Relaxed structures: I4/mcm Cr5B3(112) on P63/mmc Li3As(0001)

2 cells of Cr5B3(112) on 6 of Li3As(0001), with [1-10] along [1-100]; the film is strained by +4.6% and −1.5% in the plane and −0.3% along its normal. The learned potential PET-MAD placed the film on the substrate, for up to three pairs of terminations. DFT then relaxed up to 6 Å on each side of the interface, with the rest of the substrate held and the rest of the film rigid, and the same atoms of each slab alone.

The interface (36 As, 48 B, 80 Cr and 108 Li atoms), relaxed in r2SCAN+rVV10:
272
Lattice="0 7.5257 0 -13.0349 0 0 0 0 48" pbc="T T F"
Li -10.861 1.254 7.042
Li -6.516 1.254 7.042
Li -2.171 1.254 7.042
Li -13.033 5.017 7.042
Li -8.688 5.017 7.042
Li -4.343 5.017 7.042
As -8.69 2.508 8.188
As -4.345 2.508 8.188
As 0 2.508 8.188
As -10.862 6.271 8.188
As -6.517 6.271 8.188
As -2.172 6.271 8.188
Li -10.863 3.762 8.305
Li -6.518 3.762 8.305
Li -2.173 3.762 8.305
Li -8.691 7.524 8.305
Li -4.346 7.524 8.305
Li -0.001 7.524 8.305
Li -10.866 1.252 9.533
Li -6.521 1.252 9.533
Li -2.176 1.252 9.533
Li -8.693 5.015 9.533
Li -4.348 5.015 9.533
Li -0.003 5.015 9.533
Li -8.694 2.509 10.794
Li -4.349 2.509 10.794
Li -0.004 2.509 10.794
Li -10.866 6.272 10.794
Li -6.521 6.272 10.794
Li -2.176 6.272 10.794
Li -8.69 0 12.073
Li -4.345 0 12.073
Li 0 0 12.073
As -10.862 1.254 12.073
As -6.517 1.254 12.073
As -2.172 1.254 12.073
Li -10.862 3.763 12.073
Li -6.517 3.763 12.073
Li -2.172 3.763 12.073
As -8.69 5.017 12.073
As -4.345 5.017 12.073
As 0 5.017 12.073
Li -8.69 2.509 13.357
Li -4.345 2.509 13.357
Li 0 2.509 13.357
Li -10.862 6.271 13.357
Li -6.517 6.271 13.357
Li -2.172 6.271 13.357
Li -10.862 1.254 14.663
Li -6.517 1.254 14.663
Li -2.172 1.254 14.663
Li -8.69 5.017 14.663
Li -4.345 5.017 14.663
Li 0 5.017 14.663
Li -8.69 0 15.947
Li -4.345 0 15.947
Li 0 0 15.947
As -8.69 2.509 15.947
As -4.345 2.509 15.947
As 0 2.509 15.947
Li -10.862 3.763 15.947
Li -6.517 3.763 15.947
Li -2.172 3.763 15.947
As -10.862 6.271 15.947
As -6.517 6.271 15.947
As -2.172 6.271 15.947
Li -10.862 1.254 17.231
Li -6.517 1.254 17.231
Li -2.172 1.254 17.231
Li -8.69 5.017 17.231
Li -4.345 5.017 17.231
Li 0 5.017 17.231
Li -8.69 2.509 18.537
Li -4.345 2.509 18.537
Li 0 2.509 18.537
Li -10.862 6.271 18.537
Li -6.517 6.271 18.537
Li -2.172 6.271 18.537
Li -8.69 0 19.821
Li -4.345 0 19.821
Li 0 0 19.821
As -10.862 1.254 19.821
As -6.517 1.254 19.821
As -2.172 1.254 19.821
Li -10.862 3.763 19.821
Li -6.517 3.763 19.821
Li -2.172 3.763 19.821
As -8.69 5.017 19.821
As -4.345 5.017 19.821
As 0 5.017 19.821
Li -8.69 2.509 21.105
Li -4.345 2.509 21.105
Li 0 2.509 21.105
Li -10.862 6.271 21.105
Li -6.517 6.271 21.105
Li -2.172 6.271 21.105
Li -10.862 1.254 22.411
Li -6.517 1.254 22.411
Li -2.172 1.254 22.411
Li -8.69 5.017 22.411
Li -4.345 5.017 22.411
Li 0 5.017 22.411
Li -8.69 0 23.695
Li -4.345 0 23.695
Li 0 0 23.695
As -8.69 2.509 23.695
As -4.345 2.509 23.695
As 0 2.509 23.695
Li -10.862 3.763 23.695
Li -6.517 3.763 23.695
Li -2.172 3.763 23.695
As -10.862 6.271 23.695
As -6.517 6.271 23.695
As -2.172 6.271 23.695
Li -2.042 1.369 24.883
Li -8.546 4.936 24.935
Li -6.709 1.444 25.023
Li -4.292 4.945 24.986
Li -0.154 5.091 25.048
Li -10.766 1.144 25.092
Li -10.811 5.853 26.129
Li -6.301 6.598 26.148
Li -2.501 6.579 26.127
Li -4.295 2.137 26.229
Li -12.957 2.64 26.392
Li -8.786 2.541 26.977
Li -6.259 3.957 27.054
As -2.084 1.377 27.34
Li -2.23 3.831 27.396
As -8.555 4.99 27.385
Li -8.685 7.392 27.535
As -6.532 1.369 27.684
As -0.005 4.992 27.706
Li -12.876 0.062 27.914
As -4.187 5.347 28.007
Li -4.298 0.325 28.133
As -10.674 0.99 28.288
Li -1.842 6.665 28.308
Li -10.84 5.925 28.43
Li -6.601 6.477 28.473
Li -10.625 3.424 28.994
Li -4.2 2.956 29.099
Li -0.169 2.957 29.127
Li -6.819 3.251 29.265
Cr -2.082 1.296 29.824
Cr -8.541 1.377 29.814
Cr -8.555 5.069 29.838
Cr -2.067 4.872 29.87
Cr -3.376 6.841 30.341
Cr -9.814 7.014 30.321
Cr -12.584 5.569 30.417
B -7.641 6.925 30.418
B -1.19 6.928 30.404
Cr -12.414 0.682 30.49
Cr -5.995 0.744 30.472
Cr -5.89 5.585 30.575
B -0.599 2.246 31.148
B -10.444 4.969 31.115
B -3.92 1.353 31.161
B -7.131 2.31 31.195
Cr -2.592 3.123 31.237
Cr -9.11 3.185 31.215
B -0.601 3.983 31.176
B -7.136 4.051 31.194
B -10.406 1.394 31.268
B -3.887 4.905 31.263
Cr -11.645 3.158 31.534
Cr -5.135 3.154 31.555
B -0.09 6.897 31.926
B -6.597 6.939 31.955
Cr -8.352 0.695 32.106
Cr -1.822 0.663 32.127
Cr -1.834 5.612 32.111
Cr -8.343 5.653 32.142
Cr -10.848 6.915 32.338
Cr -4.315 6.923 32.348
Cr -12.469 5.032 32.74
Cr -12.477 1.259 32.754
Cr -5.953 1.28 32.754
Cr -5.967 5.047 32.78
Cr -0.98 3.138 33.155
Cr -7.509 3.163 33.167
Cr -3.515 1.848 33.399
Cr -10.04 1.859 33.41
Cr -10.036 4.457 33.385
Cr -3.523 4.45 33.416
B -11.803 3.151 33.576
B -5.286 3.156 33.582
Cr -6.743 6.929 34.127
Cr -0.221 6.907 34.114
B -11.243 0.279 34.261
B -4.723 0.284 34.267
B -7.987 1.275 34.259
B -1.463 1.266 34.26
B -7.985 5.044 34.268
B -1.464 5.029 34.254
B -11.241 6.023 34.26
B -4.726 6.029 34.269
Cr -9.22 6.924 34.393
Cr -2.696 6.912 34.395
B -10.676 3.154 34.979
B -4.159 3.154 34.979
Cr -12.434 1.864 35.151
Cr -5.916 1.864 35.151
Cr -12.434 4.442 35.151
Cr -5.917 4.442 35.151
Cr -8.462 3.155 35.352
Cr -1.944 3.155 35.352
Cr -10.015 1.273 35.769
Cr -3.497 1.273 35.769
Cr -10.017 5.035 35.77
Cr -3.499 5.035 35.77
Cr -11.57 6.917 36.188
Cr -5.053 6.917 36.188
Cr -7.597 0.681 36.389
Cr -1.08 0.681 36.389
Cr -7.598 5.629 36.388
Cr -1.081 5.629 36.388
B -9.366 6.917 36.547
B -2.849 6.917 36.547
Cr -10.832 3.155 37.132
Cr -4.315 3.155 37.132
B -12.079 1.282 37.307
B -5.561 1.282 37.307
B -8.809 2.26 37.266
B -2.292 2.26 37.266
B -8.809 4.048 37.266
B -2.291 4.048 37.266
B -12.083 5.026 37.308
B -5.565 5.026 37.308
Cr -6.8 3.154 37.391
Cr -0.283 3.154 37.391
B -8.246 6.917 37.957
B -1.729 6.917 37.957
Cr -10.019 0.676 38.119
Cr -3.501 0.676 38.119
Cr -10.019 5.631 38.118
Cr -3.501 5.631 38.118
Cr -12.562 6.919 38.356
Cr -6.045 6.919 38.356
Cr -7.616 1.271 38.803
Cr -1.098 1.271 38.803
Cr -7.617 5.039 38.806
Cr -1.099 5.039 38.806
Cr -9.278 3.156 39.184
Cr -2.761 3.156 39.184
Cr -11.696 1.796 39.545
Cr -5.179 1.796 39.545
B -6.897 3.154 39.49
B -0.38 3.154 39.49
Cr -11.696 4.515 39.542
Cr -5.178 4.515 39.542
Cr -10.939 6.919 40.1
Cr -8.396 6.918 40.05
Cr -4.421 6.919 40.1
Cr -1.879 6.918 40.05
B -9.58 1.21 40.209
B -3.062 1.21 40.209
B -9.582 5.101 40.209
B -3.065 5.101 40.209
B -12.941 0.244 40.343
B -6.424 0.244 40.343
B -12.94 6.065 40.343
B -6.423 6.065 40.343
Cr -7.667 1.932 40.959
Cr -1.149 1.932 40.959
B -12.458 3.156 40.959
Cr -10.216 3.156 41.031
B -5.941 3.156 40.959
Cr -3.699 3.156 41.031
Cr -7.669 4.377 40.957
Cr -1.152 4.377 40.957

The strained slab of I4/mcm Cr5B3(112) alone (48 B and 80 Cr atoms), relaxed in r2SCAN+rVV10:
128
Lattice="0 7.5257 0 -13.0349 0 0 0 0 25.6" pbc="T T F"
Cr -8.572 1.342 7.226
Cr -2.055 1.342 7.226
Cr -8.573 4.966 7.226
Cr -2.055 4.966 7.226
B -7.64 6.917 7.647
B -1.123 6.917 7.647
Cr -9.857 6.917 7.713
Cr -3.339 6.917 7.713
Cr -12.422 0.691 7.866
Cr -5.905 0.691 7.866
Cr -12.422 5.617 7.866
Cr -5.905 5.617 7.866
B -7.08 2.299 8.386
B -0.563 2.299 8.386
B -7.08 4.009 8.386
B -0.563 4.009 8.386
B -10.406 1.368 8.485
B -3.888 1.368 8.485
Cr -9.104 3.154 8.543
Cr -2.587 3.154 8.543
B -10.406 4.94 8.485
B -3.888 4.94 8.485
Cr -11.619 3.154 8.757
Cr -5.102 3.154 8.757
B -6.609 6.917 9.274
B -0.092 6.917 9.274
Cr -8.332 0.695 9.393
Cr -1.815 0.695 9.393
Cr -8.332 5.613 9.393
Cr -1.815 5.613 9.393
Cr -10.786 6.917 9.651
Cr -4.268 6.917 9.651
Cr -12.457 1.267 10.035
Cr -5.94 1.267 10.035
Cr -12.458 5.041 10.035
Cr -5.94 5.041 10.035
Cr -7.474 3.154 10.425
Cr -0.957 3.154 10.425
Cr -10.021 1.861 10.699
Cr -3.504 1.861 10.699
Cr -10.021 4.447 10.699
Cr -3.504 4.447 10.699
B -11.787 3.154 10.844
B -5.269 3.154 10.844
Cr -6.727 6.917 11.431
Cr -0.21 6.917 11.431
B -7.965 1.277 11.545
B -1.447 1.277 11.545
B -7.965 5.032 11.544
B -1.447 5.032 11.544
B -11.228 0.283 11.555
B -4.711 0.283 11.555
B -11.229 6.025 11.555
B -4.711 6.025 11.555
Cr -9.198 6.917 11.692
Cr -2.681 6.917 11.692
B -10.66 3.154 12.265
B -4.142 3.154 12.265
Cr -12.418 1.864 12.437
Cr -5.9 1.864 12.437
Cr -12.418 4.442 12.437
Cr -5.901 4.442 12.437
Cr -8.445 3.155 12.638
Cr -1.928 3.155 12.638
Cr -9.998 1.273 13.056
Cr -3.481 1.273 13.056
Cr -10 5.035 13.056
Cr -3.483 5.035 13.056
Cr -11.554 6.917 13.475
Cr -5.037 6.917 13.475
Cr -7.581 0.681 13.675
Cr -1.063 0.681 13.675
Cr -7.582 5.629 13.674
Cr -1.065 5.629 13.674
B -9.35 6.917 13.833
B -2.833 6.917 13.833
Cr -10.816 3.155 14.418
Cr -4.299 3.155 14.418
B -12.063 1.282 14.593
B -5.545 1.282 14.593
B -8.793 2.26 14.552
B -2.276 2.26 14.552
B -8.793 4.048 14.553
B -2.275 4.048 14.553
B -12.066 5.026 14.594
B -5.549 5.026 14.594
Cr -6.784 3.154 14.677
Cr -0.266 3.154 14.677
B -8.23 6.917 15.244
B -1.712 6.917 15.244
Cr -10.002 0.676 15.405
Cr -3.485 0.676 15.405
Cr -10.002 5.631 15.404
Cr -3.485 5.631 15.404
Cr -12.546 6.919 15.642
Cr -6.028 6.919 15.642
Cr -7.599 1.271 16.089
Cr -1.082 1.271 16.089
Cr -7.6 5.039 16.092
Cr -1.083 5.039 16.092
Cr -9.262 3.156 16.47
Cr -2.745 3.156 16.47
Cr -11.68 1.796 16.831
Cr -5.162 1.796 16.831
B -6.881 3.154 16.776
B -0.363 3.154 16.776
Cr -11.679 4.514 16.828
Cr -5.162 4.514 16.828
Cr -8.38 6.918 17.337
Cr -1.862 6.918 17.337
Cr -10.922 6.919 17.386
Cr -4.405 6.919 17.386
B -9.564 1.21 17.495
B -3.046 1.21 17.495
B -9.566 5.101 17.495
B -3.048 5.101 17.495
B -12.925 0.244 17.63
B -6.408 0.244 17.63
B -12.924 6.064 17.629
B -6.406 6.064 17.629
Cr -7.651 1.932 18.245
Cr -1.133 1.932 18.245
B -12.442 3.156 18.245
B -5.924 3.156 18.245
Cr -7.653 4.377 18.243
Cr -1.135 4.377 18.243
Cr -10.2 3.156 18.317
Cr -3.683 3.156 18.317

The interface (36 As, 48 B, 80 Cr and 108 Li atoms), relaxed in r2SCAN+rVV10:
272
Lattice="0 7.5257 0 -13.0349 0 0 0 0 48" pbc="T T F"
Li -10.861 1.254 6.802
Li -6.516 1.254 6.802
Li -2.171 1.254 6.802
Li -13.033 5.017 6.802
Li -8.688 5.017 6.802
Li -4.343 5.017 6.802
As -8.69 2.508 7.948
As -4.345 2.508 7.948
As 0 2.508 7.948
As -10.862 6.271 7.948
As -6.517 6.271 7.948
As -2.172 6.271 7.948
Li -10.863 3.762 8.065
Li -6.518 3.762 8.065
Li -2.173 3.762 8.065
Li -8.691 7.524 8.065
Li -4.346 7.524 8.065
Li -0.001 7.524 8.065
Li -10.866 1.252 9.293
Li -6.521 1.252 9.293
Li -2.176 1.252 9.293
Li -8.693 5.015 9.293
Li -4.348 5.015 9.293
Li -0.003 5.015 9.293
Li -8.694 2.509 10.554
Li -4.349 2.509 10.554
Li -0.004 2.509 10.554
Li -10.866 6.272 10.554
Li -6.521 6.272 10.554
Li -2.176 6.272 10.554
Li -8.69 0 11.833
Li -4.345 0 11.833
Li 0 0 11.833
As -10.862 1.254 11.833
As -6.517 1.254 11.833
As -2.172 1.254 11.833
Li -10.862 3.763 11.833
Li -6.517 3.763 11.833
Li -2.172 3.763 11.833
As -8.69 5.017 11.833
As -4.345 5.017 11.833
As 0 5.017 11.833
Li -8.69 2.509 13.118
Li -4.345 2.509 13.118
Li 0 2.509 13.118
Li -10.862 6.271 13.118
Li -6.517 6.271 13.118
Li -2.172 6.271 13.118
Li -10.862 1.254 14.423
Li -6.517 1.254 14.423
Li -2.172 1.254 14.423
Li -8.69 5.017 14.423
Li -4.345 5.017 14.423
Li 0 5.017 14.423
Li -8.69 0 15.707
Li -4.345 0 15.707
Li 0 0 15.707
As -8.69 2.509 15.707
As -4.345 2.509 15.707
As 0 2.509 15.707
Li -10.862 3.763 15.707
Li -6.517 3.763 15.707
Li -2.172 3.763 15.707
As -10.862 6.271 15.707
As -6.517 6.271 15.707
As -2.172 6.271 15.707
Li -10.862 1.254 16.992
Li -6.517 1.254 16.992
Li -2.172 1.254 16.992
Li -8.69 5.017 16.992
Li -4.345 5.017 16.992
Li 0 5.017 16.992
Li -8.69 2.509 18.297
Li -4.345 2.509 18.297
Li 0 2.509 18.297
Li -10.862 6.271 18.297
Li -6.517 6.271 18.297
Li -2.172 6.271 18.297
Li -8.69 0 19.581
Li -4.345 0 19.581
Li 0 0 19.581
As -10.862 1.254 19.581
As -6.517 1.254 19.581
As -2.172 1.254 19.581
Li -10.862 3.763 19.581
Li -6.517 3.763 19.581
Li -2.172 3.763 19.581
As -8.69 5.017 19.581
As -4.345 5.017 19.581
As 0 5.017 19.581
Li -8.69 2.509 20.866
Li -4.345 2.509 20.866
Li 0 2.509 20.866
Li -10.862 6.271 20.866
Li -6.517 6.271 20.866
Li -2.172 6.271 20.866
Li -10.862 1.254 22.171
Li -6.517 1.254 22.171
Li -2.172 1.254 22.171
Li -8.69 5.017 22.171
Li -4.345 5.017 22.171
Li 0 5.017 22.171
Li -8.69 0 23.455
Li -4.345 0 23.455
Li 0 0 23.455
As -8.69 2.509 23.455
As -4.345 2.509 23.455
As 0 2.509 23.455
Li -10.862 3.763 23.455
Li -6.517 3.763 23.455
Li -2.172 3.763 23.455
As -10.862 6.271 23.455
As -6.517 6.271 23.455
As -2.172 6.271 23.455
Li -10.781 1.115 24.618
Li -4.254 5.052 24.639
Li -6.609 1.201 24.716
Li -8.686 5.006 24.675
Li -0.127 4.997 24.72
Li -2.162 1.323 24.767
Li -12.383 2.78 25.86
Li -4.873 2.828 25.885
Li -8.746 2.312 26.025
Li -11.44 6.431 26.142
Li -5.984 6.471 26.117
Li -2.186 5.978 26.155
Li -8.717 7.176 26.949
As -10.799 1.132 27.087
As -4.26 4.962 27.151
As -6.632 1.257 27.335
As -0.085 4.902 27.368
Li -2.159 3.661 27.796
Li -6.498 3.887 27.851
Li -10.815 3.989 28.043
Li -12.739 2.361 28.158
Li -4.424 2.374 28.229
Li -8.867 1.852 28.545
Li -4.741 7.169 28.496
Li -12.863 7.225 28.629
As -8.673 4.983 28.848
As -2.228 1.313 28.953
Li -2.396 6.094 29.013
Li -7.21 6.947 29.162
Li -10.16 7.081 29.189
B -11.541 3.199 30.033
B -5.005 3.224 30.057
Cr -0.169 4.499 30.1
Cr -6.64 1.931 30.17
Cr -0.332 2.169 30.442
Cr -6.817 4.269 30.377
Cr -2.826 3.239 30.456
Cr -9.399 3.27 30.476
Cr -4.368 1.304 30.744
Cr -11.021 1.38 30.827
Cr -10.98 5.104 30.789
Cr -4.48 5.069 30.797
Cr -12.383 7.008 31.269
Cr -5.808 6.957 31.285
Cr -1.932 0.712 31.434
Cr -8.431 0.799 31.415
Cr -8.472 5.713 31.414
B -3.615 6.918 31.381
B -10.19 7.015 31.42
Cr -1.879 5.6 31.479
Cr -11.633 3.238 32.197
Cr -5.109 3.195 32.192
B -12.873 5.088 32.239
B -12.887 1.337 32.33
B -6.363 1.337 32.25
B -9.648 2.326 32.288
B -3.12 2.313 32.262
B -9.646 4.125 32.277
B -3.139 4.104 32.294
B -6.371 5.091 32.298
Cr -7.604 3.221 32.418
Cr -1.092 3.207 32.441
B -9.089 6.998 32.956
B -2.565 6.957 32.97
Cr -10.832 0.747 33.148
Cr -4.304 0.725 33.118
Cr -10.834 5.704 33.133
Cr -4.314 5.69 33.143
Cr -6.847 6.98 33.367
Cr -0.331 6.971 33.37
Cr -8.425 1.331 33.773
Cr -1.92 1.324 33.778
Cr -8.431 5.109 33.766
Cr -1.933 5.095 33.805
Cr -9.979 3.217 34.197
Cr -3.467 3.207 34.193
Cr -12.537 1.927 34.413
Cr -6.019 1.927 34.388
Cr -12.54 4.501 34.389
Cr -6.021 4.502 34.402
B -7.779 3.219 34.568
B -1.263 3.207 34.578
Cr -9.22 6.98 35.138
Cr -2.707 6.975 35.142
B -7.211 0.344 35.281
B -0.693 0.344 35.281
B -10.47 1.33 35.279
B -3.952 1.33 35.279
B -10.468 5.098 35.278
B -3.951 5.098 35.278
B -7.211 6.085 35.28
B -0.694 6.085 35.28
Cr -11.718 6.977 35.419
Cr -5.2 6.977 35.419
B -6.644 3.214 35.992
B -0.127 3.214 35.992
Cr -8.402 1.924 36.164
Cr -1.884 1.924 36.164
Cr -8.402 4.502 36.164
Cr -1.885 4.502 36.164
Cr -10.947 3.215 36.365
Cr -4.43 3.215 36.365
Cr -12.504 1.341 36.758
Cr -5.986 1.341 36.758
Cr -12.503 5.088 36.757
Cr -5.986 5.088 36.757
Cr -7.59 6.977 37.181
Cr -1.072 6.977 37.181
Cr -10.098 0.766 37.42
Cr -3.58 0.766 37.42
Cr -10.097 5.663 37.42
Cr -3.58 5.663 37.42
B -11.845 6.977 37.528
B -5.328 6.977 37.528
Cr -6.826 3.215 38.141
Cr -0.309 3.215 38.141
B -8.062 1.349 38.279
B -1.544 1.349 38.279
B -11.308 2.326 38.311
B -4.79 2.326 38.311
B -11.307 4.102 38.312
B -4.79 4.102 38.312
B -8.067 5.079 38.282
B -1.549 5.079 38.282
Cr -9.293 3.213 38.398
Cr -2.776 3.213 38.398
Cr -12.557 0.719 39.049
Cr -6.04 0.719 39.049
Cr -12.556 5.707 39.047
Cr -6.039 5.707 39.047
B -10.73 6.976 38.959
B -4.213 6.976 38.959
Cr -8.53 6.979 39.283
Cr -2.013 6.979 39.283
Cr -10.173 1.362 39.973
Cr -3.656 1.362 39.973
Cr -10.172 5.069 39.974
Cr -3.654 5.069 39.974
Cr -11.782 3.216 40.213
Cr -5.265 3.216 40.213
Cr -7.724 1.898 40.399
Cr -1.207 1.898 40.399
Cr -7.724 4.532 40.399
Cr -1.207 4.532 40.399
B -9.402 3.215 40.54
B -2.884 3.215 40.54
B -12.184 1.232 41.044
B -5.666 1.232 41.044
B -12.183 5.204 41.043
B -5.666 5.204 41.043
Cr -10.91 6.98 41.013
Cr -4.393 6.98 41.013
Cr -6.911 6.98 41.138
Cr -0.393 6.98 41.138
B -8.857 0.29 41.26
B -2.34 0.29 41.26
B -8.858 6.143 41.259
B -2.341 6.143 41.259

The strained slab of I4/mcm Cr5B3(112) alone (48 B and 80 Cr atoms), relaxed in r2SCAN+rVV10:
128
Lattice="0 7.5257 0 -13.0349 0 0 0 0 25.6" pbc="T T F"
B -11.475 3.213 7.128
B -4.958 3.213 7.128
Cr -6.803 2.106 7.526
Cr -0.285 2.106 7.526
Cr -6.802 4.32 7.526
Cr -0.285 4.32 7.526
Cr -9.3 3.212 7.614
Cr -2.782 3.212 7.614
Cr -10.989 1.35 8.017
Cr -4.472 1.35 8.017
Cr -10.99 5.076 8.018
Cr -4.473 5.076 8.018
Cr -12.427 6.976 8.427
Cr -5.91 6.976 8.427
B -10.179 6.976 8.537
B -3.662 6.976 8.537
Cr -8.456 0.766 8.636
Cr -1.939 0.766 8.636
Cr -8.456 5.659 8.636
Cr -1.939 5.659 8.636
Cr -11.668 3.213 9.346
Cr -5.15 3.213 9.346
B -9.672 2.321 9.441
B -3.155 2.321 9.441
B -9.672 4.104 9.44
B -3.155 4.104 9.44
B -12.919 1.343 9.472
B -6.402 1.343 9.472
B -12.919 5.083 9.472
B -6.401 5.083 9.472
Cr -7.648 3.213 9.627
Cr -1.131 3.213 9.627
B -9.116 6.976 10.146
B -2.599 6.976 10.146
Cr -10.863 0.724 10.312
Cr -4.345 0.724 10.312
Cr -10.863 5.702 10.311
Cr -4.346 5.702 10.311
Cr -6.87 6.976 10.539
Cr -0.353 6.976 10.539
Cr -8.482 1.332 10.971
Cr -1.964 1.332 10.971
Cr -8.482 5.093 10.972
Cr -1.964 5.093 10.972
Cr -10.022 3.213 11.366
Cr -3.505 3.213 11.366
Cr -12.565 1.924 11.578
Cr -6.047 1.924 11.578
Cr -12.565 4.502 11.578
Cr -6.047 4.502 11.578
B -7.806 3.212 11.756
B -1.288 3.212 11.756
Cr -9.25 6.976 12.327
Cr -2.733 6.976 12.327
B -7.241 0.342 12.46
B -0.724 0.342 12.46
B -10.5 1.329 12.459
B -3.983 1.329 12.459
B -10.499 5.097 12.458
B -3.981 5.097 12.458
B -7.242 6.084 12.46
B -0.724 6.084 12.46
Cr -11.748 6.976 12.599
Cr -5.231 6.976 12.599
B -6.675 3.212 13.172
B -0.157 3.212 13.172
Cr -8.432 1.923 13.344
Cr -1.915 1.923 13.344
Cr -8.433 4.501 13.344
Cr -1.915 4.501 13.344
Cr -10.978 3.214 13.545
Cr -4.46 3.214 13.545
Cr -12.534 1.34 13.938
Cr -6.017 1.34 13.938
Cr -12.534 5.087 13.937
Cr -6.016 5.087 13.937
Cr -7.62 6.976 14.361
Cr -1.103 6.976 14.361
Cr -10.128 0.765 14.6
Cr -3.611 0.765 14.6
Cr -10.128 5.662 14.6
Cr -3.61 5.662 14.6
B -11.876 6.976 14.707
B -5.358 6.976 14.707
Cr -6.857 3.214 15.321
Cr -0.339 3.214 15.321
B -8.092 1.348 15.459
B -1.575 1.348 15.459
B -11.338 2.325 15.491
B -4.821 2.325 15.491
B -11.338 4.101 15.492
B -4.82 4.101 15.492
B -8.097 5.078 15.462
B -1.58 5.078 15.462
Cr -9.324 3.212 15.578
Cr -2.807 3.212 15.578
B -10.761 6.975 16.139
B -4.243 6.975 16.139
Cr -12.588 0.717 16.229
Cr -6.07 0.717 16.229
Cr -12.587 5.705 16.227
Cr -6.069 5.705 16.227
Cr -8.561 6.978 16.463
Cr -2.043 6.978 16.463
Cr -10.204 1.361 17.153
Cr -3.686 1.361 17.153
Cr -10.202 5.067 17.154
Cr -3.685 5.067 17.154
Cr -11.813 3.214 17.393
Cr -5.295 3.214 17.393
Cr -7.755 1.897 17.579
Cr -1.237 1.897 17.579
Cr -7.755 4.531 17.579
Cr -1.238 4.531 17.579
B -9.432 3.213 17.72
B -2.915 3.213 17.72
B -12.214 1.231 18.224
B -5.697 1.231 18.224
B -12.214 5.202 18.223
B -5.696 5.202 18.223
Cr -10.941 6.978 18.192
Cr -4.423 6.978 18.192
Cr -6.941 6.979 18.318
Cr -0.424 6.979 18.318
B -8.888 0.289 18.44
B -2.37 0.289 18.44
B -8.889 6.141 18.439
B -2.371 6.141 18.439
